Relaxed structures: Fm-3m Al(111) on I4/mcm Mo5Si3(101)

8 cells of Al(111) on 1 of Mo5Si3(101), with [2-31] along [1-1-1]; the film is strained by −1.1% and −4.0% in the plane and +2.1% along its normal. The learned potential PET-MAD placed the film on the substrate, for up to three pairs of terminations. DFT then relaxed up to 6 Å on each side of the interface, with the rest of the substrate held and the rest of the film rigid, and the same atoms of each slab alone.

The interface (Al48Mo30Si18), relaxed in r2SCAN+rVV10:
96
Lattice="7.2378 0 0 0.8266 7.1904 0 0 0 38.4" pbc="T T F"
Mo 3.924 6.407 6.542
Si 0.824 2.881 6.748
Si 4.524 3.94 6.772
Mo 0.645 0.376 6.904
Mo 6.766 5.128 6.996
Si 5.258 0.384 7.132
Mo 3.126 1.823 7.284
Mo 2.204 4.797 7.708
Mo 6.033 2.496 8.309
Si 3.06 7.007 8.863
Mo 5.086 5.521 8.985
Si 3.746 3.345 9.14
Mo 7.744 6.927 9.067
Mo 1.382 2.195 9.291
Si 7.331 4.357 9.476
Mo 4.254 0.913 9.896
Mo 2.345 4.998 10.525
Si 6.513 1.524 10.928
Mo 5.246 3.683 11.177
Si 2.905 2.59 11.313
Mo 6.924 6.182 11.292
Mo 1.537 0.379 11.404
Si 4.367 6.053 11.651
Mo 0.552 3.382 12.046
Mo 4.408 1.04 12.715
Si 1.419 5.56 13.11
Mo 3.421 4.056 13.358
Si 2.061 1.841 13.465
Mo 6.101 5.435 13.493
Mo 6.948 0.775 13.556
Si 5.684 2.922 13.854
Mo 3.434 6.61 14.175
Mo 0.725 3.517 14.915
Si 4.85 0.04 15.328
Mo 3.579 2.221 15.492
Si 1.261 1.096 15.651
Mo 5.24 4.71 15.7
Mo 0.731 6.107 15.679
Si 2.739 4.541 16.017
Mo 6.183 1.905 16.347
Mo 3.586 6.748 17.038
Si 6.97 4.124 17.407
Si 0.454 0.358 17.817
Mo 1.72 2.509 17.805
Si 4.086 1.474 17.965
Mo 4.449 3.954 18.031
Mo 6.23 6.531 17.965
Mo 1.784 5.187 18.281
Al 6.377 2.084 19.148
Al 1.89 0.982 20.005
Al 5.994 4.678 20.072
Al 3.467 5.547 20.155
Al 4.571 0.234 20.322
Al 3.861 2.821 20.284
Al 1.245 3.621 20.306
Al 7.92 6.492 20.257
Al 0.355 0.813 22.391
Al 3.776 7.064 22.449
Al 5.001 1.674 22.503
Al 2.356 2.563 22.501
Al 6.974 3.473 22.454
Al 4.399 4.376 22.488
Al 1.78 5.255 22.516
Al 6.405 6.167 22.509
Al 6.04 0.492 24.778
Al 3.429 1.39 24.778
Al 0.818 2.289 24.778
Al 5.445 3.188 24.778
Al 2.834 4.087 24.778
Al 7.461 4.986 24.778
Al 4.851 5.884 24.778
Al 2.24 6.783 24.778
Al 4.498 0.192 27.124
Al 1.887 1.091 27.124
Al 6.514 1.99 27.124
Al 3.903 2.888 27.124
Al 1.292 3.787 27.124
Al 5.919 4.686 27.124
Al 3.308 5.585 27.124
Al 7.935 6.484 27.124
Al 0.331 0.809 29.47
Al 4.958 1.708 29.47
Al 2.347 2.606 29.47
Al 6.974 3.505 29.47
Al 4.363 4.404 29.47
Al 1.752 5.303 29.47
Al 6.379 6.202 29.47
Al 3.768 7.1 29.47
Al 6.02 0.517 31.837
Al 3.409 1.416 31.837
Al 0.798 2.315 31.837
Al 5.425 3.214 31.837
Al 2.814 4.113 31.837
Al 7.441 5.011 31.837
Al 4.83 5.91 31.837
Al 2.22 6.809 31.837

The strained slab of Fm-3m Al(111) alone (Al48), relaxed in r2SCAN+rVV10:
48
Lattice="7.2378 0 0 0.8266 7.1904 0 0 0 25.6" pbc="T T F"
Al 4.527 0.158 7.012
Al 1.916 1.057 7.012
Al 6.543 1.955 7.012
Al 3.932 2.854 7.012
Al 1.321 3.753 7.012
Al 5.948 4.652 7.012
Al 3.337 5.551 7.012
Al 7.964 6.449 7.012
Al 0.348 0.785 9.313
Al 4.975 1.684 9.313
Al 2.364 2.583 9.313
Al 6.991 3.482 9.313
Al 4.38 4.381 9.313
Al 1.769 5.279 9.313
Al 6.396 6.178 9.313
Al 3.785 7.077 9.313
Al 6.043 0.486 11.624
Al 3.432 1.385 11.624
Al 0.821 2.284 11.624
Al 5.448 3.182 11.624
Al 2.837 4.081 11.624
Al 7.464 4.98 11.624
Al 4.853 5.879 11.624
Al 2.242 6.778 11.624
Al 4.5 0.186 13.97
Al 1.889 1.085 13.97
Al 6.516 1.984 13.97
Al 3.906 2.883 13.97
Al 1.295 3.782 13.97
Al 5.922 4.68 13.97
Al 3.311 5.579 13.97
Al 7.938 6.478 13.97
Al 0.334 0.803 16.316
Al 4.96 1.702 16.316
Al 2.35 2.601 16.316
Al 6.977 3.5 16.316
Al 4.366 4.398 16.316
Al 1.755 5.297 16.316
Al 6.382 6.196 16.316
Al 3.771 7.095 16.316
Al 6.022 0.512 18.683
Al 3.412 1.411 18.683
Al 0.801 2.309 18.683
Al 5.428 3.208 18.683
Al 2.817 4.107 18.683
Al 7.444 5.006 18.683
Al 4.833 5.905 18.683
Al 2.222 6.803 18.683

The interface (Al48Mo30Si18), relaxed in r2SCAN+rVV10:
96
Lattice="7.2378 0 0 0.8266 7.1904 0 0 0 40.32" pbc="T T F"
Mo 5.937 2.335 7.29
Mo 3.893 6.493 7.816
Si 1.044 2.914 7.91
Si 4.407 4.053 8.117
Mo 0.631 0.463 8.235
Mo 6.782 4.979 8.312
Si 5.298 0.2 8.462
Mo 3.266 1.764 8.562
Mo 2.178 4.838 9.09
Mo 6.07 2.445 9.727
Si 3.087 7.01 10.188
Mo 5.104 5.493 10.328
Mo 7.76 6.93 10.421
Si 3.736 3.326 10.47
Mo 1.385 2.185 10.607
Si 7.346 4.36 10.844
Mo 4.258 0.912 11.252
Mo 2.355 4.995 11.891
Si 6.511 1.505 12.31
Mo 5.234 3.676 12.527
Si 2.893 2.58 12.641
Mo 6.925 6.175 12.641
Mo 1.537 0.379 12.755
Si 4.367 6.053 13.002
Mo 0.552 3.382 13.396
Mo 4.408 1.04 14.066
Si 1.417 5.558 14.434
Mo 3.418 4.058 14.716
Si 2.059 1.836 14.813
Mo 6.105 5.428 14.838
Mo 6.966 0.762 14.914
Si 5.697 2.901 15.2
Mo 3.434 6.59 15.505
Mo 0.744 3.525 16.293
Si 4.848 0.046 16.673
Mo 3.566 2.215 16.816
Si 1.254 1.079 17.012
Mo 5.258 4.683 17.029
Mo 0.723 6.101 17.027
Si 2.681 4.516 17.519
Mo 6.213 1.894 17.701
Mo 3.567 6.72 18.315
Si 7.095 4.148 18.786
Mo 1.681 2.432 19.147
Si 0.505 0.16 19.198
Si 4.096 1.439 19.196
Mo 4.446 3.909 19.265
Mo 6.219 6.477 19.301
Al 6.308 2.033 20.452
Al 3.119 5.608 20.885
Al 1.073 3.781 21.35
Al 1.665 1.041 21.4
Al 3.618 2.848 21.429
Al 5.735 4.701 21.386
Al 4.324 0.198 21.534
Al 7.746 6.466 21.479
Al 0.118 0.807 23.624
Al 6.773 3.473 23.59
Al 4.165 4.401 23.641
Al 1.577 5.251 23.631
Al 3.563 7.05 23.634
Al 4.773 1.7 23.657
Al 2.13 2.589 23.677
Al 6.185 6.176 23.724
Al 5.823 0.491 25.944
Al 3.212 1.39 25.944
Al 0.601 2.289 25.944
Al 5.228 3.188 25.944
Al 2.617 4.086 25.944
Al 7.244 4.985 25.944
Al 4.633 5.884 25.944
Al 2.022 6.783 25.944
Al 4.281 0.192 28.29
Al 1.67 1.09 28.29
Al 6.297 1.989 28.29
Al 3.686 2.888 28.29
Al 1.075 3.787 28.29
Al 5.702 4.686 28.29
Al 3.091 5.584 28.29
Al 7.718 6.483 28.29
Al 0.114 0.808 30.636
Al 4.741 1.707 30.636
Al 2.13 2.606 30.636
Al 6.757 3.505 30.636
Al 4.146 4.404 30.636
Al 1.535 5.302 30.636
Al 6.162 6.201 30.636
Al 3.551 7.1 30.636
Al 5.803 0.517 33.003
Al 3.192 1.416 33.003
Al 0.581 2.315 33.003
Al 5.208 3.213 33.003
Al 2.597 4.112 33.003
Al 7.224 5.011 33.003
Al 4.613 5.91 33.003
Al 2.002 6.809 33.003

The interface (Al48Mo30Si18), relaxed in r2SCAN+rVV10:
96
Lattice="7.2378 0 0 0.8266 7.1904 0 0 0 40.32" pbc="T T F"
Si 0.787 2.928 7.367
Si 4.502 4.052 7.499
Mo 0.52 0.455 7.603
Mo 6.793 5.144 7.668
Si 5.087 0.335 7.89
Mo 3.052 1.905 7.897
Mo 2.185 4.788 8.412
Mo 6.024 2.475 8.94
Si 3.071 6.999 9.345
Mo 5.095 5.503 9.644
Mo 7.739 6.963 9.726
Si 3.754 3.337 9.766
Mo 1.381 2.209 9.911
Si 7.333 4.35 10.095
Mo 4.235 0.894 10.486
Mo 2.342 4.992 11.148
Si 6.492 1.523 11.575
Mo 5.24 3.68 11.803
Si 2.902 2.582 11.933
Mo 6.922 6.175 11.923
Mo 1.53 0.371 12.015
Si 4.367 6.053 12.274
Mo 0.552 3.382 12.669
Mo 4.408 1.04 13.339
Si 1.419 5.56 13.733
Mo 3.423 4.043 13.98
Si 2.067 1.843 14.094
Mo 6.099 5.438 14.094
Mo 6.962 0.766 14.188
Si 5.686 2.932 14.435
Mo 3.426 6.618 14.798
Mo 0.717 3.543 15.546
Si 5.664 7.188 15.925
Mo 3.587 2.181 16.139
Si 1.243 1.111 16.295
Mo 5.234 4.687 16.331
Mo 0.732 6.122 16.343
Si 2.739 4.551 16.658
Mo 6.133 1.904 16.871
Mo 3.592 6.762 17.653
Si 6.995 4.117 18.014
Mo 1.763 2.599 18.367
Mo 6.2 6.51 18.528
Si 0.482 0.387 18.552
Mo 4.457 3.926 18.645
Si 3.978 1.453 18.712
Mo 1.781 5.23 18.988
Mo 6.225 2.085 19.494
Al 4.125 5.915 20.385
Al 6.795 4.752 20.586
Al 5.375 0.291 21.207
Al 2.801 1.278 21.219
Al 2.301 3.952 21.17
Al 1.581 6.638 21.221
Al 4.836 3.145 21.368
Al 0.361 2.174 21.53
Al 5.39 4.674 23.446
Al 3.959 0.136 23.506
Al 3.336 2.828 23.534
Al 0.75 3.788 23.54
Al 2.79 5.515 23.46
Al 7.382 6.439 23.48
Al 1.374 0.984 23.601
Al 5.946 1.944 23.64
Al 7.014 0.747 25.839
Al 4.403 1.645 25.839
Al 1.792 2.544 25.839
Al 6.419 3.443 25.839
Al 3.808 4.342 25.839
Al 1.197 5.241 25.839
Al 5.824 6.139 25.839
Al 3.213 7.038 25.839
Al 5.471 0.447 28.185
Al 2.861 1.346 28.185
Al 7.487 2.245 28.185
Al 4.877 3.143 28.185
Al 2.266 4.042 28.185
Al 6.893 4.941 28.185
Al 4.282 5.84 28.185
Al 1.671 6.739 28.185
Al 3.916 0.165 30.531
Al 1.305 1.064 30.531
Al 5.932 1.963 30.531
Al 3.321 2.861 30.531
Al 0.71 3.76 30.531
Al 5.337 4.659 30.531
Al 2.726 5.558 30.531
Al 7.353 6.457 30.531
Al 6.994 0.773 32.898
Al 4.383 1.671 32.898
Al 1.772 2.57 32.898
Al 6.399 3.469 32.898
Al 3.788 4.368 32.898
Al 1.177 5.266 32.898
Al 5.804 6.165 32.898
Al 3.193 7.064 32.898
